Relaxed point defects in As2O3 (Fd-3m)

Each is one defect in a periodic cell, named by the atoms that it adds and removes. Nearby atoms may have rearranged, and its site needn't be the most stable one. Unless it was free, the lattice is the bulk crystal's, which may come from another functional.

Ru in place of one As atom (As31O48Ru, charge -3), loosely relaxed in r2SCAN+rVV10:
80
Lattice="0 10.9246 0 -10.9246 0 0 0 0 10.9246" pbc="T T T"
As -5.755 2.851 0.038
As -8.082 5.174 0.032
As -8.409 0.178 0.231
As -10.753 2.512 0.225
As -2.949 5.667 0.365
As -5.252 7.985 0.37
O -1.401 9.517 0.397
O -6.949 3.984 0.819
O -0.643 1.308 1.319
O -9.614 10.285 1.32
O -7.558 1.218 1.377
O -9.715 3.37 1.369
O -2.093 6.883 1.39
O -4.032 8.836 1.394
O -4.052 4.954 1.597
O -5.965 6.881 1.599
O -1.32 4.012 2.123
O -6.908 9.616 2.13
As -10.882 0.043 2.436
As -2.81 8.106 2.507
Ru -8.543 2.393 2.682
As -5.979 0.112 2.781
As -10.826 4.95 2.765
As -5.142 5.785 2.787
As -2.546 2.97 2.945
As -7.951 8.386 2.941
O -9.871 1.057 3.444
O -3.919 7.002 3.415
O -7.226 0.842 3.946
O -10.095 3.706 3.936
O -1.441 2.071 4.048
O -0.964 5.837 4.007
O -8.856 9.487 4.045
O -5.09 9.972 4.02
O -3.151 4.174 4.139
O -6.751 7.78 4.139
O -4.195 1.607 4.888
O -9.316 6.729 4.872
As -0.092 2.637 5.111
As -8.293 10.833 5.113
As -2.137 5.225 5.209
As -5.704 8.793 5.215
As -3.088 0.347 5.565
As -10.577 7.834 5.552
As -5.249 2.817 5.73
As -8.106 5.674 5.714
O -1.066 3.959 5.923
O -6.971 9.861 5.928
O -0.412 6.684 6.722
O -9.547 8.719 6.75
O -4.236 10.512 6.738
O -2.201 1.378 6.76
O -6.073 1.633 6.828
O -9.29 4.845 6.809
O -4.004 3.45 6.897
O -7.474 6.916 6.885
O -1.46 9.462 7.511
As -5.35 0.39 7.913
O -6.755 4.165 7.864
As -10.534 5.567 7.896
As -2.886 2.527 7.97
As -8.399 8.031 7.959
As -2.594 8.327 8.342
As -0.285 10.634 8.253
As -7.942 2.978 8.531
O -4.101 1.42 8.72
O -9.505 6.814 8.705
As -5.652 5.274 8.76
O -1.426 0.508 9.399
O -10.412 9.49 9.397
O -1.417 7.541 9.46
O -3.375 9.503 9.463
O -6.818 2.152 9.675
O -8.774 4.106 9.667
O -4.917 4.067 9.878
O -6.864 6.009 9.872
O -9.533 1.392 10.41
O -4.125 6.803 10.511
As -0.238 8.353 10.581
As -2.564 10.682 10.584

Ru in place of one As atom (As31O48Ru, charge -2, atomic moments summing to 0.9 μB), loosely relaxed in r2SCAN+rVV10:
80
Lattice="0 10.9246 0 -10.9246 0 0 0 0 10.9246" pbc="T T T"
As -8.366 0.222 0.291
As -10.706 2.557 0.291
As -2.94 5.682 0.299
As -5.241 7.989 0.302
O -1.397 9.526 0.424
O -6.864 4.066 0.717
O -7.465 1.278 1.398
O -0.581 1.362 1.408
O -9.65 3.46 1.397
O -2.104 6.88 1.362
O -4.043 8.825 1.364
O -9.561 10.346 1.409
O -4.051 4.96 1.519
O -5.959 6.876 1.519
O -1.325 4.044 2.132
O -6.879 9.603 2.133
As -10.868 0.056 2.53
As -2.844 8.078 2.487
Ru -8.522 2.406 2.737
As -5.135 5.789 2.705
As -5.974 0.095 2.818
As -10.83 4.948 2.816
As -2.545 2.986 2.929
As -7.938 8.383 2.929
O -3.947 6.975 3.383
O -9.947 0.978 3.685
O -7.212 0.784 3.981
O -10.141 3.713 3.982
O -1.005 5.839 4.046
O -5.084 9.921 4.05
O -1.487 2.083 4.063
O -3.192 4.182 4.119
O -6.745 7.735 4.12
O -8.843 9.439 4.062
O -4.23 1.575 4.875
O -9.347 6.696 4.872
As -0.128 2.623 5.132
As -8.303 10.798 5.131
As -2.188 5.209 5.23
As -5.718 8.738 5.232
As -10.595 7.805 5.548
As -3.123 0.326 5.552
As -5.273 2.754 5.743
As -8.166 5.652 5.739
O -1.137 3.944 5.952
O -6.983 9.79 5.953
O -0.44 6.683 6.74
O -9.572 8.695 6.748
O -4.242 10.482 6.746
O -2.23 1.349 6.751
O -6.083 1.575 6.845
O -9.347 4.841 6.84
O -4.037 3.408 6.893
O -7.51 6.887 6.891
O -1.437 9.488 7.501
O -6.756 4.168 7.772
As -5.34 0.352 7.936
As -10.573 5.583 7.929
As -2.903 2.502 7.96
As -8.419 8.021 7.958
As -2.567 8.358 8.333
As -0.275 10.651 8.262
As -7.937 2.987 8.488
As -5.638 5.288 8.641
O -4.1 1.393 8.74
O -9.53 6.823 8.732
O -1.404 0.52 9.415
O -10.408 9.52 9.415
O -1.402 7.572 9.461
O -3.35 9.524 9.462
O -6.794 2.186 9.624
O -8.741 4.133 9.62
O -4.886 4.1 9.77
O -6.829 6.041 9.765
O -4.106 6.821 10.44
O -9.487 1.439 10.461
As -0.236 8.387 10.592
As -2.537 10.689 10.594
As -5.725 2.909 10.886
As -8.021 5.204 10.881

Ru in place of one As atom (As31O48Ru, atomic moments summing to 0.9 μB), loosely relaxed in r2SCAN+rVV10:
80
Lattice="0 10.9246 0 -10.9246 0 0 0 0 10.9246" pbc="T T T"
As -8.557 0.049 0.011
As -10.736 2.53 0.17
As -2.967 5.61 0.325
As -5.34 7.837 0.302
O -1.514 9.524 0.502
O -6.966 3.751 0.799
O -7.529 1.044 1.105
O -9.565 3.319 1.232
O -9.648 10.304 1.28
O -0.573 1.4 1.359
O -2.17 6.827 1.393
O -4.162 8.711 1.362
O -4.065 4.848 1.541
O -6.039 6.714 1.535
O -6.852 9.476 2.087
O -1.277 4.123 2.211
Ru -8.27 2.309 2.273
As -10.739 0.206 2.471
As -2.948 8.018 2.502
As -5.172 5.661 2.712
As -5.731 10.745 2.705
As -0.064 5.228 2.949
As -2.426 2.983 3.01
As -7.973 8.377 2.975
O -9.506 1.252 3.253
O -4.032 6.88 3.399
O -6.929 0.776 3.74
O -8.769 9.611 4.023
O -4.935 9.75 3.984
O -1.256 2.184 4.136
O -10.17 4.053 4.065
O -1.17 6.037 4.126
O -3.153 4.155 4.18
O -6.796 7.718 4.169
O -4.069 1.535 4.852
As -8.041 0.007 5.009
O -9.429 6.873 4.962
As -0.057 2.941 5.247
As -5.68 8.663 5.22
As -2.315 5.289 5.304
As -2.971 0.319 5.611
As -5.174 2.708 5.665
As -10.641 7.99 5.699
As -8.263 5.773 5.786
O -6.847 9.871 5.866
O -1.17 4.108 6.056
O -6.041 1.534 6.724
O -4.164 10.451 6.71
O -2.171 1.389 6.826
O -0.498 6.828 6.837
O -4.033 3.397 6.882
O -9.43 4.948 6.887
O -9.55 8.817 6.878
O -7.549 6.948 6.962
O -1.477 9.516 7.547
O -6.784 4.154 7.73
As -5.337 0.299 7.842
As -2.945 2.502 8.015
As -10.645 5.69 7.998
As -8.433 8.062 8.073
As -2.617 8.359 8.338
As -0.347 10.681 8.35
As -7.968 2.967 8.387
O -4.162 1.367 8.711
As -5.678 5.227 8.671
O -9.553 6.869 8.832
O -1.512 0.522 9.494
O -6.856 2.101 9.523
O -1.479 7.577 9.501
O -10.5 9.533 9.508
O -3.439 9.496 9.473
O -8.774 4.039 9.594
O -4.94 3.995 9.775
O -6.852 5.866 9.871
O -9.618 1.342 10.275
O -4.163 6.704 10.454
As -2.667 10.656 10.63
As -0.347 8.38 10.662
As -5.73 2.73 10.775
As -8.071 5.027 10.921

Ru in place of one As atom (As31O48Ru, charge +2, atomic moments summing to 0.9 μB), loosely relaxed in r2SCAN+rVV10:
80
Lattice="0 10.9246 0 -10.9246 0 0 0 0 10.9246" pbc="T T T"
As -10.855 2.429 0.135
As -8.462 0.118 0.175
As -3.2 5.449 0.259
As -5.351 7.911 0.33
O -7.071 3.933 0.638
O -1.434 9.471 0.616
O -9.717 3.467 1.103
O -7.483 1.302 1.153
O -0.598 1.367 1.403
O -4.109 8.662 1.421
O -9.542 10.376 1.426
O -4.275 4.804 1.518
O -6.133 6.787 1.493
O -2.203 6.591 1.57
Ru -8.281 2.741 2.085
O -1.455 4.06 2.149
O -6.781 9.541 2.19
As -0.77 5.655 2.462
As -10.582 0.366 2.619
As -5.383 5.679 2.687
As -3.06 7.991 2.665
As -5.637 10.722 2.919
As -2.587 2.932 3.015
As -7.984 8.457 3.013
O -9.45 1.566 3.174
O -7.653 3.587 3.414
O -4.148 6.801 3.419
O -6.741 0.635 4.052
O -1.338 2.202 4.125
O -1.328 5.992 4.103
O -4.823 9.598 4.125
O -8.72 9.658 4.131
O -3.313 4.107 4.167
O -6.808 7.697 4.171
O -4.09 1.457 4.868
O -9.492 6.907 4.903
As -7.925 10.854 5.214
As -2.51 5.271 5.281
As -5.678 8.491 5.322
As -3.034 0.207 5.559
As -0.688 2.521 5.728
As -5.271 2.608 5.666
As -8.322 5.779 5.692
As -10.679 8.015 5.685
O -1.343 4.118 6.085
O -6.784 9.706 6.052
O -2.092 1.554 6.689
O -6.03 1.437 6.791
O -4.1 3.38 6.841
O -9.508 4.929 6.76
O -0.554 6.819 6.785
O -4.056 10.449 6.816
O -7.589 6.912 6.902
O -9.581 8.8 6.883
O -6.784 4.151 7.616
O -1.405 9.536 7.664
As -5.278 0.272 7.935
As -10.684 5.657 7.924
As -3.016 2.635 8.036
As -8.441 8.021 8.043
As -7.976 2.976 8.291
As -2.55 8.37 8.438
As -5.716 5.28 8.518
As -0.237 10.653 8.459
O -4.066 1.388 8.704
O -9.573 6.808 8.767
O -8.815 4.076 9.441
O -6.851 2.152 9.453
O -1.405 0.51 9.602
O -1.42 7.57 9.594
O -10.395 9.508 9.618
O -3.355 9.515 9.583
O -4.977 4.094 9.706
O -6.885 5.977 9.693
O -9.586 1.341 10.381
O -4.168 6.752 10.502
As -5.812 2.833 10.738
As -8.169 5.188 10.684
As -0.268 8.35 10.742
As -2.559 10.644 10.752

Ru in place of one As atom (As31O48Ru, charge +3), loosely relaxed in HSE06:
80
Lattice="0 10.9246 0 -10.9246 0 0 0 0 10.9246" pbc="T T T"
As -8.519 0.098 0.148
As -10.875 2.389 0.116
As -3.183 5.477 0.289
As -5.323 7.924 0.327
O -7.113 3.89 0.63
O -1.409 9.493 0.608
O -7.565 1.353 1.145
O -9.668 3.403 1.098
O -0.596 1.357 1.397
O -4.098 8.662 1.429
O -9.566 10.386 1.416
O -4.277 4.827 1.523
O -6.109 6.807 1.485
O -2.213 6.59 1.595
Ru -8.24 2.782 2.066
O -1.427 4.068 2.171
O -6.799 9.566 2.188
As -0.776 5.675 2.484
As -10.577 0.381 2.597
As -5.379 5.7 2.675
As -3.068 7.985 2.675
As -5.637 10.709 2.938
O -9.401 1.62 3.04
As -2.568 2.939 3.025
As -7.981 8.467 3.015
O -7.615 3.606 3.328
O -4.16 6.803 3.424
O -6.749 0.619 4.062
O -1.319 2.204 4.132
O -1.346 6.001 4.112
O -4.841 9.585 4.125
O -8.722 9.673 4.12
O -3.292 4.104 4.168
O -6.819 7.707 4.162
O -4.092 1.448 4.885
O -9.511 6.895 4.915
As -7.914 10.828 5.23
As -2.515 5.268 5.29
As -5.686 8.477 5.314
As -3.033 0.212 5.576
As -0.702 2.52 5.749
As -5.267 2.587 5.682
As -8.352 5.772 5.701
As -10.681 8.006 5.702
O -6.788 9.684 6.047
O -1.353 4.113 6.078
O -2.109 1.564 6.685
O -6.014 1.423 6.81
O -9.521 4.93 6.775
O -0.554 6.825 6.805
O -4.049 10.452 6.825
O -4.111 3.365 6.851
O -7.605 6.889 6.896
O -9.576 8.78 6.888
O -6.798 4.136 7.635
O -1.39 9.55 7.674
As -5.259 0.262 7.948
As -10.689 5.667 7.93
As -3.021 2.627 8.032
As -8.44 8.003 8.036
As -7.983 2.963 8.287
As -2.531 8.388 8.443
As -5.731 5.264 8.519
As -0.23 10.655 8.46
O -4.065 1.391 8.715
O -9.565 6.8 8.773
O -8.824 4.053 9.442
O -6.874 2.142 9.463
O -1.374 0.529 9.614
O -1.4 7.597 9.593
O -10.375 9.532 9.631
O -3.326 9.531 9.585
O -5.002 4.087 9.712
O -6.891 5.95 9.703
O -9.608 1.328 10.369
O -4.151 6.76 10.514
As -8.192 5.19 10.647
As -5.806 2.825 10.705
As -0.262 8.365 10.738
As -2.54 10.648 10.746

Ru in place of one As atom (As31O48Ru, charge +2, atomic moments summing to 0.9 μB), loosely relaxed in HSE06:
80
Lattice="0 10.9246 0 -10.9246 0 0 0 0 10.9246" pbc="T T T"
As -10.842 2.446 0.144
As -8.462 0.149 0.179
As -3.191 5.463 0.283
As -5.324 7.917 0.332
O -7.081 3.933 0.634
O -1.411 9.491 0.587
O -9.719 3.478 1.122
O -7.496 1.322 1.17
O -0.589 1.378 1.394
O -4.09 8.657 1.426
O -9.545 10.398 1.411
O -4.271 4.824 1.53
O -6.1 6.8 1.493
O -2.204 6.586 1.585
Ru -8.288 2.758 2.09
O -1.457 4.068 2.16
O -6.785 9.54 2.188
As -0.773 5.657 2.469
As -10.576 0.381 2.599
As -5.377 5.692 2.69
As -3.054 7.98 2.667
As -5.648 10.711 2.93
As -2.586 2.935 3.011
As -7.978 8.454 3.005
O -9.449 1.584 3.148
O -7.651 3.589 3.398
O -4.143 6.804 3.421
O -6.753 0.603 4.063
O -1.355 2.192 4.121
O -1.34 5.991 4.1
O -8.72 9.644 4.119
O -4.844 9.586 4.124
O -3.303 4.102 4.162
O -6.814 7.697 4.161
O -4.109 1.452 4.881
O -9.509 6.871 4.907
As -7.934 10.825 5.213
As -2.507 5.258 5.276
As -5.69 8.482 5.313
As -3.048 0.215 5.566
As -0.705 2.505 5.719
As -5.283 2.597 5.678
As -8.339 5.755 5.697
As -10.679 7.987 5.684
O -6.798 9.683 6.043
O -1.346 4.103 6.061
O -2.114 1.558 6.672
O -6.023 1.429 6.808
O -4.11 3.362 6.843
O -9.517 4.924 6.776
O -0.553 6.811 6.792
O -4.062 10.457 6.819
O -7.612 6.892 6.891
O -9.581 8.774 6.866
O -6.791 4.143 7.649
O -1.396 9.543 7.655
As -5.269 0.271 7.945
As -10.683 5.662 7.928
As -3.022 2.624 8.024
As -8.447 8.007 8.026
As -7.982 2.974 8.315
As -2.534 8.385 8.434
As -0.233 10.655 8.446
As -5.721 5.27 8.535
O -4.064 1.388 8.705
O -9.576 6.811 8.76
O -6.855 2.159 9.469
O -8.806 4.082 9.456
O -1.39 0.517 9.581
O -1.403 7.594 9.583
O -10.387 9.521 9.597
O -3.329 9.526 9.576
O -4.988 4.093 9.719
O -6.882 5.97 9.704
O -9.581 1.365 10.388
O -4.148 6.757 10.517
As -5.821 2.844 10.745
As -8.16 5.189 10.692
As -0.255 8.372 10.723
As -2.535 10.654 10.732

Ru in place of one As atom (As31O48Ru, charge +1, atomic moments summing to 1.9 μB), relaxed in HSE06:
80
Lattice="0 10.9246 0 -10.9246 0 0 0 0 10.9246" pbc="T T T"
As -8.017 4.998 0.026
As -10.765 2.467 0.173
As -2.966 5.615 0.336
As -5.332 7.833 0.313
O -1.508 9.536 0.516
O -6.952 3.668 0.823
O -7.588 1.028 1.025
O -0.591 1.35 1.347
O -9.521 3.197 1.276
O -9.667 10.286 1.293
O -2.174 6.837 1.39
O -4.163 8.709 1.368
O -4.056 4.871 1.554
O -6.026 6.724 1.551
O -6.866 9.511 2.076
Ru -8.258 2.221 2.22
O -1.242 4.114 2.195
As -10.766 0.172 2.461
As -2.94 8.025 2.496
As -5.153 5.68 2.722
As -5.724 10.748 2.677
As -2.412 3.001 3.003
As -0.066 5.238 2.963
As -7.978 8.408 2.969
O -9.522 1.275 3.191
O -4.023 6.903 3.392
O -6.953 0.823 3.666
O -8.767 9.66 4.003
O -4.953 9.797 3.967
O -1.246 2.19 4.116
O -10.187 4.066 4.075
O -1.173 6.04 4.117
O -3.129 4.165 4.165
O -6.797 7.778 4.151
O -4.061 1.555 4.867
As -8.019 0.025 4.994
O -9.422 6.881 4.963
As -0.072 2.956 5.245
As -5.668 8.695 5.202
As -2.309 5.296 5.296
As -2.97 0.336 5.61
As -5.156 2.724 5.676
As -10.638 7.986 5.697
As -8.261 5.788 5.794
O -6.837 9.909 5.826
O -1.177 4.114 6.042
O -6.028 1.552 6.721
O -4.163 10.472 6.7
O -2.177 1.392 6.83
O -0.491 6.825 6.827
O -4.026 3.397 6.896
O -9.423 4.96 6.889
O -9.556 8.811 6.872
O -7.56 6.962 6.964
O -1.467 9.52 7.588
As -5.332 0.315 7.831
O -6.795 4.156 7.781
As -2.941 2.501 8.017
As -10.64 5.697 7.991
As -8.447 8.066 8.066
As -7.976 2.974 8.412
As -2.611 8.365 8.353
As -0.356 10.686 8.367
O -4.163 1.372 8.704
As -5.666 5.207 8.697
O -9.557 6.873 8.813
O -1.505 0.527 9.525
O -6.864 2.079 9.513
O -1.471 7.597 9.511
O -3.419 9.498 9.486
O -10.502 9.56 9.552
O -8.766 4.008 9.664
O -4.95 3.973 9.8
O -6.835 5.832 9.91
O -9.666 1.3 10.285
O -4.161 6.704 10.474
As -2.673 10.65 10.637
As -5.722 2.682 10.748
As -0.361 8.376 10.676
As -8.648 10.894 10.888

Ru in place of one As atom (As31O48Ru, atomic moments summing to 0.9 μB), loosely relaxed in HSE06:
80
Lattice="0 10.9246 0 -10.9246 0 0 0 0 10.9246" pbc="T T T"
As -8.549 0.056 0.026
As -10.731 2.516 0.178
As -2.974 5.615 0.321
As -5.331 7.842 0.307
O -1.498 9.535 0.518
O -6.969 3.754 0.782
O -7.525 1.057 1.102
O -9.565 3.316 1.237
O -9.631 10.321 1.296
O -0.558 1.388 1.361
O -2.179 6.826 1.383
O -4.154 8.703 1.362
O -4.07 4.867 1.534
O -6.023 6.727 1.537
O -6.852 9.485 2.099
O -1.287 4.118 2.19
Ru -8.272 2.318 2.271
As -10.722 0.21 2.48
As -2.942 8.014 2.493
As -5.164 5.673 2.708
As -5.736 10.746 2.714
As -0.08 5.221 2.931
As -2.43 2.982 2.989
As -7.97 8.387 2.975
O -9.504 1.261 3.256
O -4.024 6.883 3.38
O -6.922 0.756 3.756
O -10.198 4.06 4.049
O -8.761 9.613 4.024
O -4.944 9.753 3.984
O -1.266 2.19 4.111
O -1.183 6.023 4.103
O -3.149 4.147 4.157
O -6.796 7.731 4.159
O -4.067 1.528 4.872
As -8.035 -0.001 5.013
O -9.437 6.868 4.954
As -0.07 2.944 5.218
As -5.683 8.667 5.213
As -2.318 5.277 5.28
As -2.973 0.316 5.618
As -5.164 2.698 5.677
As -10.651 7.977 5.681
As -8.268 5.778 5.778
O -6.851 9.859 5.859
O -1.179 4.102 6.024
O -6.022 1.531 6.738
O -4.16 10.456 6.717
O -2.177 1.38 6.827
O -0.503 6.816 6.814
O -4.026 3.375 6.888
O -9.439 4.953 6.867
O -9.569 8.795 6.86
O -7.577 6.948 6.955
O -1.465 9.523 7.588
O -6.793 4.151 7.745
As -5.327 0.299 7.849
As -2.939 2.49 8.016
As -10.652 5.684 7.977
As -8.458 8.059 8.059
As -7.972 2.971 8.396
As -2.601 8.372 8.368
As -0.34 10.684 8.374
O -4.153 1.361 8.709
As -5.689 5.214 8.679
O -9.571 6.863 8.797
O -1.496 0.523 9.519
O -6.862 2.105 9.517
O -1.464 7.601 9.523
O -10.497 9.543 9.532
O -3.407 9.508 9.501
O -8.773 4.037 9.6
O -4.96 3.991 9.782
O -6.86 5.858 9.871
O -9.613 1.34 10.302
O -4.163 6.711 10.462
As -0.339 8.391 10.681
As -2.649 10.663 10.651
As -5.749 2.727 10.774
As -8.068 5.024 10.918

Ru in place of one As atom (As31O48Ru, charge -1), loosely relaxed in HSE06:
80
Lattice="0 10.9246 0 -10.9246 0 0 0 0 10.9246" pbc="T T T"
As -8.449 0.134 0.134
As -10.764 2.486 0.153
As -3.018 5.604 0.34
As -5.327 7.888 0.339
O -1.468 9.476 0.469
O -7.05 3.843 0.808
O -7.511 1.184 1.179
O -9.693 3.398 1.201
O -0.581 1.343 1.339
O -9.592 10.329 1.33
O -2.179 6.819 1.367
O -4.118 8.74 1.363
O -4.105 4.903 1.584
O -6.018 6.799 1.586
O -1.343 4.067 2.129
O -6.867 9.557 2.117
Ru -8.436 2.437 2.422
As -10.762 0.159 2.485
As -2.895 8.037 2.473
As -0.016 5.082 2.786
As -5.161 5.75 2.763
As -5.851 10.892 2.754
As -2.488 2.967 2.964
As -7.964 8.418 2.964
O -9.69 1.213 3.387
O -3.98 6.942 3.397
O -7.042 0.809 3.842
O -10.12 3.891 3.881
O -1.048 5.926 4.022
O -8.798 9.577 4.049
O -5.009 9.875 4.004
O -1.34 2.134 4.061
O -3.122 4.158 4.154
O -6.773 7.796 4.156
O -4.102 1.585 4.902
O -9.346 6.823 4.916
As -8.144 10.922 5.042
As -0.013 2.792 5.072
As -2.173 5.241 5.236
As -5.691 8.758 5.228
As -3.016 0.341 5.603
As -10.589 7.913 5.615
As -5.16 2.763 5.747
As -8.168 5.768 5.763
O -1.046 4.027 5.918
O -6.904 9.894 5.893
O -0.438 6.746 6.744
O -4.189 10.492 6.726
O -2.178 1.368 6.818
O -6.017 1.587 6.796
O -9.345 4.918 6.818
O -9.56 8.755 6.825
O -3.979 3.399 6.939
O -7.53 6.953 6.951
O -1.456 9.48 7.551
O -6.773 4.158 7.796
As -5.327 0.339 7.886
As -10.589 5.615 7.909
As -2.896 2.475 8.036
As -8.451 8.043 8.042
As -2.593 8.336 8.337
As -0.312 10.631 8.339
As -7.965 2.964 8.416
O -4.118 1.364 8.737
As -5.692 5.229 8.76
O -9.56 6.824 8.752
O -1.468 0.467 9.478
O -1.456 7.55 9.481
O -10.474 9.478 9.48
O -3.389 9.473 9.474
O -6.87 2.117 9.556
O -8.801 4.05 9.572
O -5.012 4.004 9.878
O -6.906 5.894 9.894
O -9.592 1.329 10.329
O -4.19 6.727 10.493
As -0.312 8.337 10.632
As -2.611 10.621 10.624
As -5.857 2.753 10.893
As -8.151 5.043 10.918

Ru in place of one As atom (As31O48Ru, charge -2, atomic moments summing to 0.9 μB), relaxed in HSE06:
80
Lattice="0 10.9246 0 -10.9246 0 0 0 0 10.9246" pbc="T T T"
As -8.364 0.244 0.321
As -10.682 2.56 0.32
As -2.947 5.683 0.28
As -5.242 7.979 0.281
O -1.382 9.541 0.412
O -6.852 4.076 0.684
O -2.123 6.874 1.341
O -4.051 8.802 1.342
O -7.441 1.282 1.399
O -0.553 1.381 1.441
O -9.645 3.485 1.398
O -9.543 10.372 1.442
O -4.056 4.964 1.49
O -5.961 6.871 1.49
O -1.315 4.039 2.142
O -6.885 9.612 2.143
As -10.853 0.071 2.541
As -2.86 8.065 2.463
As -5.141 5.785 2.669
As -5.988 0.091 2.837
Ru -8.522 2.405 2.75
As -10.835 4.936 2.835
As -2.528 2.981 2.93
As -7.943 8.399 2.93
O -3.962 6.963 3.34
O -9.973 0.952 3.757
O -7.218 0.776 3.993
O -10.148 3.707 3.991
O -1.485 2.083 4.069
O -3.176 4.168 4.111
O -1.008 5.819 4.057
O -6.757 7.75 4.111
O -8.842 9.441 4.069
O -5.105 9.918 4.058
O -4.221 1.566 4.892
O -9.359 6.704 4.891
As -0.127 2.615 5.126
As -8.311 10.798 5.127
As -2.185 5.188 5.231
As -5.737 8.741 5.232
As -3.118 0.323 5.56
As -10.602 7.807 5.56
As -8.188 5.657 5.749
As -5.268 2.736 5.75
O -1.139 3.934 5.95
O -6.992 9.786 5.951
O -0.443 6.69 6.749
O -4.234 10.481 6.75
O -2.241 1.346 6.758
O -9.362 4.858 6.849
O -9.579 8.683 6.758
O -6.067 1.562 6.85
O -4.042 3.387 6.894
O -7.537 6.882 6.893
O -1.411 9.514 7.515
O -6.769 4.156 7.762
As -5.329 0.343 7.935
As -10.582 5.594 7.933
As -2.909 2.495 7.961
As -8.429 8.015 7.96
As -2.541 8.384 8.329
As -0.256 10.669 8.273
As -7.941 2.982 8.478
As -5.651 5.274 8.626
O -4.1 1.387 8.733
O -9.538 6.824 8.732
O -1.386 0.529 9.419
O -10.395 9.538 9.418
O -1.384 7.608 9.458
O -3.317 9.541 9.46
O -6.803 2.188 9.61
O -8.738 4.122 9.608
O -4.904 4.089 9.743
O -6.838 6.022 9.741
O -4.107 6.819 10.422
O -9.483 1.442 10.486
As -0.223 8.407 10.587
As -2.516 10.701 10.589
As -5.736 2.908 10.861
As -8.02 5.191 10.859

Mo in place of one As atom (As31MoO48, charge +1, atomic moments summing to 1.7 μB), loosely relaxed in r2SCAN+rVV10:
80
Lattice="0 10.9246 0 -10.9246 0 0 0 0 10.9246" pbc="T T T"
As -8.537 0.01 0.007
As -8.05 5.068 0.015
As -10.808 2.399 0.08
As -2.979 5.625 0.331
As -5.313 7.898 0.325
O -1.456 9.505 0.483
O -6.99 3.773 0.862
O -7.613 1.118 1.11
O -0.64 1.28 1.273
O -9.653 3.169 1.281
O -9.628 10.256 1.273
O -2.153 6.838 1.384
O -4.122 8.761 1.379
O -4.073 4.896 1.571
O -6.019 6.794 1.574
O -6.862 9.557 2.106
O -1.291 4.075 2.155
Mo -8.415 2.282 2.348
As -10.842 0.064 2.379
As -2.892 8.05 2.494
As -5.149 5.735 2.75
As -5.767 10.821 2.751
As -0.048 5.161 2.879
As -2.484 2.99 2.983
As -7.959 8.411 2.981
O -9.697 1.254 3.201
O -3.986 6.943 3.416
O -7.038 0.863 3.763
O -10.13 3.941 3.964
O -8.789 9.646 4.027
O -4.976 9.853 4.027
O -1.311 2.151 4.079
O -1.105 5.989 4.073
O -3.15 4.177 4.164
O -6.778 7.787 4.179
O -4.092 1.579 4.884
O -9.374 6.845 4.936
As -8.079 10.914 5.078
As -0.072 2.869 5.176
As -2.26 5.287 5.275
As -5.666 8.712 5.251
As -2.992 0.341 5.608
As -10.619 7.946 5.645
As -5.165 2.756 5.729
As -8.202 5.767 5.786
O -6.867 9.901 5.906
O -1.12 4.079 5.986
O -4.18 10.483 6.724
O -2.159 1.391 6.819
O -6.034 1.577 6.786
O -0.474 6.774 6.776
O -9.553 8.789 6.838
O -3.996 3.422 6.929
O -9.378 4.924 6.869
O -7.524 6.958 6.963
O -1.468 9.489 7.533
O -6.778 4.181 7.79
As -5.32 0.335 7.891
As -2.897 2.503 8.032
As -10.624 5.649 7.959
As -8.444 8.061 8.061
As -2.615 8.344 8.328
As -0.321 10.641 8.308
As -7.955 2.983 8.427
O -4.122 1.385 8.746
As -5.662 5.254 8.712
O -9.557 6.846 8.794
O -1.458 0.502 9.48
O -1.469 7.553 9.476
O -10.466 9.5 9.482
O -3.404 9.491 9.475
O -6.845 2.113 9.56
O -8.778 4.026 9.669
O -4.951 4.03 9.84
O -6.857 5.904 9.904
O -9.627 1.269 10.249
O -4.169 6.736 10.473
As -0.321 8.327 10.625
As -2.626 10.642 10.62
As -5.743 2.759 10.822

Mo in place of one As atom (As31MoO48, charge -1, atomic moments summing to 1.9 μB), loosely relaxed in r2SCAN+rVV10:
80
Lattice="0 10.9246 0 -10.9246 0 0 0 0 10.9246" pbc="T T T"
As -8.426 0.162 0.163
As -10.753 2.506 0.174
As -3.013 5.602 0.313
As -5.324 7.9 0.308
O -1.44 9.492 0.487
O -7.012 3.894 0.756
O -7.469 1.221 1.231
O -9.683 3.445 1.246
O -0.579 1.369 1.368
O -2.175 6.813 1.361
O -4.117 8.745 1.356
O -9.559 10.344 1.366
O -4.122 4.884 1.54
O -6.039 6.79 1.538
O -1.367 4.079 2.127
O -6.85 9.544 2.12
As -10.752 0.173 2.504
Mo -8.446 2.452 2.458
As -2.907 8.022 2.483
As -5.198 5.72 2.728
As -0.074 5.133 2.819
As -5.794 10.841 2.801
As -2.514 2.968 2.966
As -7.962 8.402 2.965
O -9.682 1.239 3.448
O -4.007 6.919 3.388
O -7.008 0.749 3.891
O -10.174 3.923 3.914
O -1.13 5.964 4.046
O -4.968 9.795 4.039
O -1.361 2.137 4.076
O -8.79 9.562 4.07
O -3.186 4.155 4.151
O -6.774 7.738 4.153
O -4.122 1.546 4.88
O -9.384 6.803 4.895
As -0.068 2.832 5.129
As -8.099 10.863 5.116
As -2.27 5.26 5.252
As -5.668 8.658 5.25
As -3.012 0.323 5.602
As -10.607 7.915 5.612
As -5.2 2.732 5.717
As -8.197 5.726 5.733
O -6.87 9.806 5.945
O -1.128 4.058 5.956
O -0.476 6.754 6.748
O -4.176 10.455 6.736
O -2.171 1.367 6.813
O -6.042 1.542 6.787
O -9.389 4.889 6.806
O -9.559 8.757 6.818
O -4.007 3.389 6.918
O -7.536 6.922 6.928
O -1.437 9.491 7.543
O -6.775 4.15 7.737
As -5.321 0.315 7.894
As -10.616 5.614 7.911
As -2.906 2.487 8.021
As -8.438 8.026 8.03
As -2.579 8.347 8.342
As -0.288 10.643 8.334
As -7.962 2.965 8.407
O -4.117 1.36 8.743
As -5.67 5.248 8.658
O -9.565 6.818 8.754
O -1.44 0.493 9.484
O -1.435 7.552 9.487
O -10.438 9.493 9.486
O -3.377 9.491 9.484
O -6.85 2.126 9.553
O -8.796 4.071 9.563
O -4.965 4.043 9.799
O -6.872 5.944 9.806
O -9.555 1.371 10.35
O -4.178 6.74 10.451
As -0.286 8.342 10.639
As -2.59 10.643 10.635
As -5.794 2.809 10.848
As -8.102 5.116 10.86
